Relaxed surfaces of CsLi17O36Nb18 (P-3)

Miller indices refer to the conventional cell with roughly a = 5.0 Å, c = 33.4 Å. A slab's termination, or an adsorbate's site, needn't be the most stable one. Unless it was free, the lattice is the bulk crystal's, which may come from another functional.

A (11-22) slab (5 Cs, 85 Li, 90 Nb and 180 O atoms), relaxed in PBEsol with the first 240 atoms held:
360
Lattice="8.6964 0 0 0 33.7511 0 0 0 33.5068" pbc="T T F"
Li 0 29.364 12.561
Li 2.899 29.364 12.561
Li 5.798 29.364 12.561
Li 1.449 11.386 12.727
Li 4.348 11.387 12.726
Li 7.247 11.393 12.726
O 1.449 33.355 12.807
O 4.348 33.355 12.807
O 7.247 33.355 12.807
O 0 4.862 12.862
O 2.899 4.862 12.862
O 5.798 4.862 12.862
Nb 0.011 14.082 13.172
Nb 2.897 14.079 13.155
Nb 5.787 14.082 13.175
O 1.449 30.756 13.198
O 4.348 30.756 13.198
O 7.247 30.756 13.198
O 0 2.263 13.253
O 2.899 2.263 13.253
O 5.798 2.263 13.253
Li 0 24.231 13.333
Li 2.899 24.232 13.333
Li 5.798 24.225 13.334
Li 1.449 6.254 13.499
Li 4.348 6.254 13.499
Li 7.247 6.254 13.499
O 0 10.245 13.745
O 2.899 10.245 13.744
O 5.797 10.245 13.745
O 1.474 15.493 13.808
O 4.33 15.495 13.819
O 7.241 15.489 13.777
Nb 1.449 26.922 13.774
Nb 4.348 26.922 13.774
Nb 7.247 26.922 13.774
Nb 0 32.18 13.83
Nb 2.899 32.18 13.83
Nb 5.798 32.18 13.83
Li 5.798 19.549 14.037
O 0 7.646 14.135
O 2.899 7.646 14.135
O 5.798 7.646 14.135
O 1.453 12.906 14.193
O 4.344 12.906 14.192
O 7.247 12.905 14.186
Li 1.449 1.12 14.271
Li 4.348 1.12 14.271
Li 7.247 1.12 14.271
Cs 0 17.996 14.271
O 4.352 23.086 14.349
O 7.243 23.086 14.349
O 1.449 23.087 14.356
O 0 28.345 14.406
O 2.899 28.345 14.406
O 5.798 28.345 14.406
Li 2.899 16.443 14.505
Nb 0 3.812 14.712
Nb 2.899 3.812 14.712
Nb 5.798 3.812 14.712
O 4.367 20.497 14.723
O 7.222 20.498 14.733
Nb 1.449 9.07 14.767
Nb 4.348 9.07 14.767
Nb 7.247 9.07 14.767
O 1.455 20.503 14.765
O 0 25.747 14.797
O 2.899 25.747 14.797
O 5.798 25.747 14.798
Li 1.449 29.737 15.043
Li 4.348 29.737 15.043
Li 7.247 29.737 15.043
Li 0 11.76 15.209
Li 2.899 11.767 15.208
Li 5.798 11.76 15.209
O 1.449 5.236 15.344
O 4.348 5.236 15.344
O 7.247 5.236 15.344
O 0 33.728 15.289
O 2.899 33.728 15.289
O 5.798 33.728 15.289
Nb 2.909 21.91 15.367
Nb 5.799 21.913 15.387
Nb 8.685 21.91 15.369
Nb 7.246 14.453 15.637
O 1.449 2.637 15.735
O 4.348 2.637 15.735
O 7.247 2.637 15.735
Nb 1.439 14.456 15.657
Nb 4.36 14.455 15.655
O 0 31.13 15.68
O 2.899 31.13 15.68
O 5.798 31.13 15.68
Li 1.449 24.599 15.816
Li 4.348 24.605 15.815
Li 7.247 24.606 15.815
Li 0 6.628 15.981
Li 2.899 6.628 15.981
Li 5.798 6.628 15.981
O 1.449 10.619 16.227
O 4.348 10.619 16.227
O 7.247 10.618 16.227
O 2.893 15.862 16.259
O 5.822 15.867 16.291
O 8.678 15.868 16.301
Nb 0 27.295 16.257
Nb 2.899 27.295 16.257
Nb 5.798 27.295 16.257
Nb 1.449 32.553 16.312
Nb 4.348 32.553 16.312
Nb 7.247 32.553 16.312
Li 1.449 19.922 16.52
O 1.449 8.02 16.618
O 4.348 8.02 16.618
O 7.247 8.02 16.618
O 2.899 13.278 16.668
O 5.801 13.279 16.676
O 8.692 13.279 16.675
Li 0 1.494 16.753
Li 2.899 1.494 16.753
Li 5.798 1.494 16.753
Cs 4.348 18.369 16.753
O 0.004 23.459 16.832
O 2.895 23.459 16.831
O 5.797 23.46 16.839
O 1.449 28.719 16.889
O 4.348 28.719 16.889
O 7.247 28.719 16.889
Li 7.247 16.816 16.987
Nb 1.449 4.185 17.195
Nb 4.348 4.185 17.195
Nb 7.247 4.185 17.195
Nb 0 9.444 17.25
Nb 2.899 9.444 17.25
Nb 5.798 9.444 17.25
O 0.019 20.87 17.206
O 2.874 20.872 17.216
O 5.804 20.877 17.248
O 1.449 26.12 17.28
O 4.348 26.12 17.28
O 7.247 26.12 17.28
Li 0 30.111 17.526
Li 2.899 30.111 17.526
Li 5.798 30.111 17.526
Li 1.449 12.133 17.692
Li 4.348 12.134 17.691
Li 7.247 12.14 17.69
O 1.449 0.351 17.772
O 4.348 0.351 17.772
O 7.247 0.351 17.772
O 0 5.609 17.827
O 2.899 5.609 17.827
O 5.798 5.609 17.827
Nb 7.257 22.283 17.85
Nb 1.451 22.286 17.869
Nb 4.337 22.283 17.852
Nb 0.011 14.829 18.137
Nb 2.897 14.826 18.12
Nb 5.787 14.829 18.14
O 0 3.01 18.218
O 2.899 3.01 18.218
O 5.798 3.01 18.218
O 1.449 31.503 18.162
O 4.348 31.503 18.162
O 7.247 31.503 18.162
Li 0 24.978 18.298
Li 2.899 24.979 18.298
Li 5.798 24.972 18.299
Li 1.449 7.001 18.464
Li 4.348 7.001 18.464
Li 7.247 7.001 18.464
O 0 10.992 18.71
O 2.899 10.992 18.709
O 5.797 10.992 18.71
O 7.241 16.235 18.742
Nb 1.449 27.668 18.739
Nb 4.348 27.668 18.739
Nb 7.247 27.668 18.739
O 1.474 16.24 18.773
O 4.33 16.242 18.784
Nb 0 32.927 18.795
Nb 2.899 32.927 18.795
Nb 5.798 32.927 18.795
Li 5.798 20.296 19.002
O 0 8.393 19.1
O 2.899 8.393 19.1
O 5.798 8.393 19.1
Li 1.449 1.867 19.236
Li 4.348 1.867 19.236
Li 7.247 1.867 19.236
O 1.453 13.653 19.158
O 4.344 13.653 19.157
O 7.247 13.652 19.151
Cs 0 18.743 19.236
O 1.449 23.834 19.321
O 4.352 23.833 19.314
O 7.243 23.833 19.314
O 0 29.092 19.371
O 2.899 29.092 19.371
O 5.798 29.092 19.371
Li 2.899 17.19 19.47
Nb 0 4.559 19.677
Nb 2.899 4.559 19.677
Nb 5.798 4.559 19.677
Nb 1.449 9.817 19.732
Nb 4.348 9.817 19.732
Nb 7.247 9.817 19.732
O 4.367 21.244 19.688
O 7.222 21.245 19.698
O 1.455 21.25 19.73
O 0 26.494 19.762
O 2.899 26.494 19.762
O 5.798 26.494 19.763
Li 1.449 30.484 20.008
Li 4.348 30.484 20.008
Li 7.247 30.484 20.008
Li 0 12.507 20.174
Li 2.899 12.513 20.173
Li 5.798 12.506 20.174
O 0 0.724 20.254
O 2.899 0.724 20.254
O 5.798 0.724 20.254
O 1.449 5.983 20.309
O 4.348 5.983 20.309
O 7.247 5.983 20.309
Nb 2.909 22.657 20.332
Nb 8.685 22.657 20.334
Nb 5.799 22.659 20.352
O 0 31.877 20.645
O 2.899 31.877 20.645
O 5.798 31.877 20.645
O 1.449 3.384 20.7
O 4.348 3.384 20.7
O 7.247 3.384 20.7
Li 1.449 25.346 20.781
Li 4.348 25.352 20.78
Li 7.247 25.353 20.78
Li 0 7.375 20.946
Li 2.899 7.375 20.946
Li 5.798 7.375 20.946
Nb 2.882 13.077 8.279
Nb 5.784 13.147 8.297
Nb 8.675 13.129 8.295
O 1.459 14.518 8.706
O 4.282 14.545 8.718
O 7.234 14.497 8.733
O 1.426 11.986 9.289
O 4.347 11.995 9.284
O 7.227 12.002 9.265
Li 2.819 15.608 9.268
Nb 0 3.094 9.847
Nb 2.899 3.094 9.847
Nb 5.798 3.094 9.847
O 1.449 4.507 10.385
O 4.348 4.507 10.385
O 7.247 4.507 10.385
Li 0.002 10.917 10.424
Li 2.895 10.922 10.431
Li 5.792 10.922 10.421
Nb 1.423 13.639 10.679
Nb 4.352 13.647 10.676
Nb 7.239 13.64 10.669
O 1.449 1.895 10.763
O 4.348 1.895 10.763
O 7.247 1.895 10.763
Li 2.899 5.965 11.153
Li 5.799 5.966 11.153
Li 8.695 5.966 11.153
O 2.884 15.053 11.197
O 8.678 15.037 11.288
O 5.81 15.074 11.29
O 1.449 9.856 11.361
O 4.347 9.857 11.361
O 7.246 9.858 11.359
Nb 0 26.564 11.371
Nb 2.899 26.564 11.371
Nb 5.798 26.564 11.371
Cs 4.188 17.466 11.572
O 1.449 7.281 11.744
O 4.348 7.282 11.743
O 7.247 7.282 11.743
O 2.894 12.521 11.723
O 5.79 12.521 11.736
O 8.688 12.513 11.739
Li 0 0.673 11.916
Li 2.899 0.673 11.916
Li 5.798 0.673 11.916
Li 7.289 16.089 11.91
O 1.449 27.981 11.903
O 4.348 27.981 11.903
O 7.247 27.981 11.903
Nb 1.449 3.439 12.234
Nb 4.348 3.439 12.234
Nb 7.247 3.439 12.234
Nb 0 8.682 12.275
Nb 2.899 8.682 12.275
Nb 5.797 8.683 12.275
O 1.449 25.365 12.293
O 4.348 25.365 12.292
O 7.247 25.365 12.293
O 1.449 11.374 21.214
O 4.348 11.374 21.214
O 7.247 11.374 21.214
Nb 0 28.056 21.231
Nb 2.899 28.056 21.232
Nb 5.798 28.057 21.231
Nb 1.449 33.3 21.272
Nb 4.348 33.3 21.272
Nb 7.247 33.3 21.272
Li 0 2.314 21.59
Li 2.899 2.314 21.59
Li 5.798 2.314 21.59
O 1.449 8.758 21.603
O 4.348 8.758 21.603
O 7.247 8.758 21.603
Li 1.408 20.65 21.597
O 0.009 24.226 21.768
O 2.906 24.218 21.771
O 5.803 24.217 21.784
O 1.45 29.457 21.763
O 4.348 29.457 21.763
O 7.248 29.457 21.763
Cs 4.508 19.273 21.935
Nb 0 10.175 22.136
Nb 2.899 10.175 22.136
Nb 5.798 10.175 22.136
O 1.45 26.881 22.148
O 4.35 26.881 22.146
O 7.247 26.882 22.145
O 0.019 21.701 22.218
O 2.886 21.665 22.216
O 5.812 21.686 22.309
Li 0.001 30.773 22.354
Li 2.898 30.773 22.353
Li 5.798 30.774 22.354
O 1.449 1.093 22.744
O 4.348 1.093 22.744
O 7.247 1.093 22.744
Nb 1.458 23.099 22.838
Nb 4.345 23.092 22.831
Nb 7.273 23.099 22.827
Li 2.905 25.817 23.086
Li 5.801 25.817 23.075
Li 8.694 25.822 23.083
O 1.449 32.231 23.122
O 4.348 32.232 23.122
O 7.247 32.232 23.122
Nb 0 33.645 23.66
Nb 2.899 33.645 23.66
Nb 5.798 33.645 23.66
Li 5.878 21.13 24.239
O 1.469 24.737 24.242
O 4.35 24.744 24.222
O 7.27 24.752 24.218
O 1.462 22.242 24.774
O 4.414 22.194 24.789
O 7.238 22.22 24.8
Nb 0.022 23.61 25.212
Nb 2.913 23.592 25.21
Nb 5.814 23.662 25.228
